Relaxed surfaces of BaIrSi (P4/nmm)

Miller indices refer to the conventional cell with roughly a = 4.1 Å, c = 9.9 Å. A slab's termination, or an adsorbate's site, needn't be the most stable one. Unless it was free, the lattice is the bulk crystal's, which may come from another functional.

A (001) slab with H added as an adsorbate (4 Ba, 1 H, 4 Ir and 4 Si atoms, net moment 0.8 μB), relaxed in RPBE with the first 8 atoms held:
13
Lattice="4.1106 4.1106 0 -4.1106 4.1106 0 0 0 21.6291" pbc="T T F"
Ba 1.028 1.028 6.687
Ba 1.028 5.138 6.687
Si -1.028 3.083 8.31
Si 3.083 3.083 8.31
Ir -1.028 1.028 9.565
Ir -3.083 3.083 9.565
Ir 1.028 3.083 9.565
Ir -1.028 5.138 9.565
Si 1.028 1.028 10.724
Si 1.028 5.138 10.844
Ba -1.028 3.084 12.441
Ba -1.028 7.192 12.441
H 1.026 1.028 12.469

A (001) slab with H added as an adsorbate (4 Ba, 1 H, 4 Ir and 4 Si atoms, net moment 0.9 μB), relaxed in RPBE with the first 8 atoms held:
13
Lattice="4.1106 4.1106 0 -4.1106 4.1106 0 0 0 21.6291" pbc="T T F"
Ba 1.028 1.028 6.687
Ba 1.028 5.138 6.687
Si -1.028 3.083 8.31
Si 3.083 3.083 8.31
Ir -1.028 1.028 9.565
Ir -3.083 3.083 9.565
Ir 1.028 3.083 9.565
Ir -1.028 5.138 9.565
Si -3.076 5.138 10.806
Si 1.021 5.138 10.821
Ba -1.024 3.014 12.544
Ba 3.087 3.152 12.544
H -0.716 1.028 14.151

A (001) slab with H added as an adsorbate (4 Ba, 1 H, 4 Ir and 4 Si atoms, net moment 0.6 μB), relaxed in RPBE with the first 8 atoms held:
13
Lattice="4.1106 4.1106 0 -4.1106 4.1106 0 0 0 21.6291" pbc="T T F"
Ba 1.028 1.028 6.687
Ba 1.028 5.138 6.687
Si -1.028 3.083 8.31
Si 3.083 3.083 8.31
Ir -1.028 1.028 9.565
Ir -3.083 3.083 9.565
Ir 1.028 3.083 9.565
Ir -1.028 5.138 9.565
Si 1.027 1.027 10.733
Si 1.028 5.138 10.845
Ba -1.025 3.085 12.53
Ba 3.083 3.083 12.534
H 1.015 1.015 13.534

A (001) slab (4 Ba, 4 Ir and 4 Si atoms, net moment 1.4 μB), relaxed in r2SCAN+rVV10:
12
Lattice="4.1106 0 0 0 4.1106 0 0 0 31.3495" pbc="T T F"
Ba 1.028 1.028 7.979
Si 3.083 3.083 9.579
Ir 3.083 1.028 10.794
Ir 1.028 3.083 10.794
Si 1.028 1.028 12.004
Ba 3.083 3.083 13.672
Ba 1.028 1.028 17.678
Si 3.083 3.083 19.345
Ir 3.083 1.028 20.555
Ir 1.028 3.083 20.555
Si 1.028 1.028 21.77
Ba 3.083 3.083 23.37
